Relaxed structures: I-42m Cu2HgSiTe4(001) on I4/mmm BaO2(001)

2 cells of Cu2HgSiTe4(001) on 5 of BaO2(001), with [110] along [120]; the film is strained by −2.1% and −2.1% in the plane and +2.8% along its normal. The learned potential PET-MAD placed the film on the substrate, for up to three pairs of terminations. DFT then relaxed up to 6 Å on each side of the interface, with the rest of the substrate held and the rest of the film rigid, and the same atoms of each slab alone.

The interface (30 Ba, 16 Cu, 8 Hg, 60 O, 8 Si and 32 Te atoms), relaxed in r2SCAN+rVV10:
154
Lattice="3.7904 7.5807 0 -7.5807 3.7904 0 0 0 56" pbc="T T F"
O -3.794 3.781 6.626
O -0.004 3.781 6.626
O -3.794 7.572 6.626
O -0.004 7.572 6.626
O 3.787 7.572 6.626
Ba -1.901 1.881 7.385
Ba -5.691 5.672 7.385
Ba -1.901 5.672 7.385
Ba 1.89 5.672 7.385
Ba -1.901 9.462 7.385
O -3.797 3.783 8.12
O -0.006 3.783 8.12
O -3.797 7.573 8.12
O -0.006 7.573 8.12
O 3.784 7.573 8.12
O -1.898 1.896 10.023
O -5.688 5.687 10.023
O -1.898 5.687 10.023
O 1.892 5.687 10.023
O -1.898 9.477 10.023
Ba -3.794 3.784 10.765
Ba -0.003 3.784 10.765
Ba -3.794 7.574 10.765
Ba -0.003 7.574 10.765
Ba 3.787 7.574 10.765
O -1.895 1.895 11.502
O -5.686 5.686 11.502
O -1.895 5.686 11.502
O 1.895 5.686 11.502
O -1.895 9.476 11.502
O 0 0 13.418
O -3.79 3.79 13.418
O 0 3.79 13.418
O -3.79 7.581 13.418
O 0 7.581 13.418
Ba -1.895 1.895 14.163
Ba -5.686 5.686 14.163
Ba -1.895 5.686 14.163
Ba 1.895 5.686 14.163
Ba -1.895 9.476 14.163
O 0 0 14.908
O -3.79 3.79 14.908
O 0 3.79 14.908
O -3.79 7.581 14.908
O 0 7.581 14.908
O -1.895 1.895 16.825
O -5.686 5.686 16.825
O -1.895 5.686 16.825
O 1.895 5.686 16.825
O -1.895 9.476 16.825
Ba 0 0 17.57
Ba -3.79 3.79 17.57
Ba 0 3.79 17.57
Ba -3.79 7.581 17.57
Ba 0 7.581 17.57
O -1.895 1.895 18.315
O -5.686 5.686 18.315
O -1.895 5.686 18.315
O 1.895 5.686 18.315
O -1.895 9.476 18.315
O 0 0 20.231
O -3.79 3.79 20.231
O 0 3.79 20.231
O -3.79 7.581 20.231
O 0 7.581 20.231
Ba -1.893 1.893 20.966
Ba -5.692 5.679 20.98
Ba -1.895 5.686 20.957
Ba 1.902 5.692 20.978
Ba -1.897 9.479 20.966
O -3.804 3.809 21.709
O 0.042 3.79 21.711
O -3.831 7.583 21.711
O 0.014 7.563 21.709
O 3.789 7.58 21.718
O -1.895 5.687 23.541
O -1.919 1.911 23.556
O -1.872 9.466 23.556
O -5.668 5.582 23.78
O 1.865 5.786 23.785
Ba -3.734 3.757 24.336
Ba -0.058 7.622 24.334
Ba -0.039 3.804 24.361
Ba -3.749 7.567 24.36
Ba 3.787 7.58 24.463
O -1.892 1.88 25.044
O -1.893 5.687 25.027
O -1.898 9.495 25.044
O 1.973 5.507 25.266
O -5.748 5.867 25.261
Cu -5.17 5.019 27.046
Cu 1.334 6.33 27.04
Te -1.641 0.94 27.867
Te -0.291 4.646 27.9
Te -3.554 6.714 27.902
Te -2.208 10.417 27.868
Hg -0.028 9.469 29.405
Hg 1.866 3.784 29.492
Si -1.922 5.681 29.541
Si 3.761 7.575 29.575
Te -2.813 3.913 31.129
Te -1.029 7.445 31.131
Te 0.856 1.753 31.168
Te 2.881 5.813 31.168
Cu -0.972 2.837 32.54
Cu -4.763 4.73 32.538
Cu 0.922 6.625 32.538
Cu -2.867 8.523 32.54
Te 0.126 4.661 33.94
Te -3.982 6.706 33.937
Te 1.704 8.601 33.937
Te -1.769 10.347 33.94
Si 1.862 3.784 35.571
Hg -1.933 5.678 35.572
Hg 3.753 7.573 35.572
Si -0.033 9.469 35.571
Te 0.995 2.042 37.203
Te -2.946 3.621 37.205
Te 2.74 5.516 37.205
Te -0.9 7.727 37.203
Cu -0.973 2.835 38.602
Cu -4.763 4.732 38.605
Cu 0.923 6.627 38.605
Cu -2.868 8.521 38.602
Te -0.191 4.811 40.001
Te -3.664 6.556 40.004
Te 2.022 8.451 40.004
Te -2.087 10.496 40.001
Hg 1.858 3.783 41.636
Si -1.929 5.679 41.635
Si 3.757 7.574 41.635
Hg -0.037 9.468 41.636
Te 0.844 1.726 43.269
Te -2.795 3.937 43.267
Te 2.891 5.832 43.267
Te -1.051 7.411 43.269
Cu -0.972 2.837 44.669
Cu -4.763 4.73 44.666
Cu 0.922 6.625 44.666
Cu -2.867 8.523 44.669
Te 0.093 4.659 46.067
Te -3.939 6.703 46.064
Te 1.746 8.598 46.064
Te -1.802 10.345 46.067
Si 1.865 3.781 47.652
Si -0.03 9.467 47.652
Hg -1.926 5.677 47.821
Hg 3.76 7.572 47.821
Te -3.227 3.67 49.346
Te 2.458 5.565 49.346
Te -6.296 5.781 49.346
Te -0.61 7.676 49.346
Cu -0.975 2.818 49.4
Cu -2.87 8.504 49.4

The strained slab of I-42m Cu2HgSiTe4(001) alone (16 Cu, 8 Hg, 8 Si and 32 Te atoms), relaxed in r2SCAN+rVV10:
64
Lattice="3.7904 7.5807 0 -7.5807 3.7904 0 0 0 35.84" pbc="T T F"
Cu -4.787 4.765 7.117
Cu 0.898 6.661 7.117
Te -1.581 1.086 7.163
Te -0.354 4.616 7.163
Te -3.476 6.771 7.163
Te -2.249 10.301 7.163
Hg 1.864 3.77 8.74
Hg -0.031 9.456 8.74
Si -1.927 5.675 8.858
Si 3.759 7.57 8.858
Te 0.863 1.748 10.464
Te -2.822 3.913 10.458
Te 2.864 5.808 10.458
Te -1.033 7.433 10.464
Cu -0.977 2.833 11.854
Cu -4.768 4.726 11.852
Cu 0.918 6.621 11.852
Cu -2.872 8.518 11.854
Te 0.122 4.657 13.253
Te -3.986 6.702 13.25
Te 1.699 8.597 13.25
Te -1.773 10.342 13.253
Si 1.857 3.779 14.884
Hg -1.937 5.674 14.886
Hg 3.748 7.569 14.886
Si -0.038 9.465 14.884
Te 0.991 2.038 16.516
Te -2.951 3.617 16.518
Te 2.735 5.512 16.518
Te -0.904 7.723 16.516
Cu -0.977 2.831 17.916
Cu -4.767 4.728 17.918
Cu 0.918 6.623 17.918
Cu -2.873 8.517 17.916
Te -0.196 4.807 19.315
Te -3.668 6.552 19.318
Te 2.017 8.447 19.318
Te -2.091 10.492 19.315
Si -1.933 5.675 20.948
Si 3.752 7.57 20.948
Hg 1.853 3.779 20.95
Hg -0.042 9.464 20.95
Te 0.84 1.722 22.583
Te -2.8 3.933 22.58
Te 2.886 5.828 22.58
Te -1.055 7.407 22.583
Cu -0.977 2.833 23.982
Cu -4.768 4.726 23.98
Cu 0.918 6.621 23.98
Cu -2.872 8.518 23.982
Te 0.088 4.655 25.38
Te -3.944 6.699 25.377
Te 1.742 8.594 25.377
Te -1.807 10.34 25.38
Si 1.86 3.777 26.966
Si -0.035 9.462 26.966
Hg -1.93 5.672 27.134
Hg 3.755 7.568 27.134
Cu -0.979 2.814 28.714
Te -3.232 3.665 28.66
Te 2.454 5.561 28.66
Te -6.3 5.777 28.66
Te -0.615 7.672 28.66
Cu -2.874 8.5 28.714
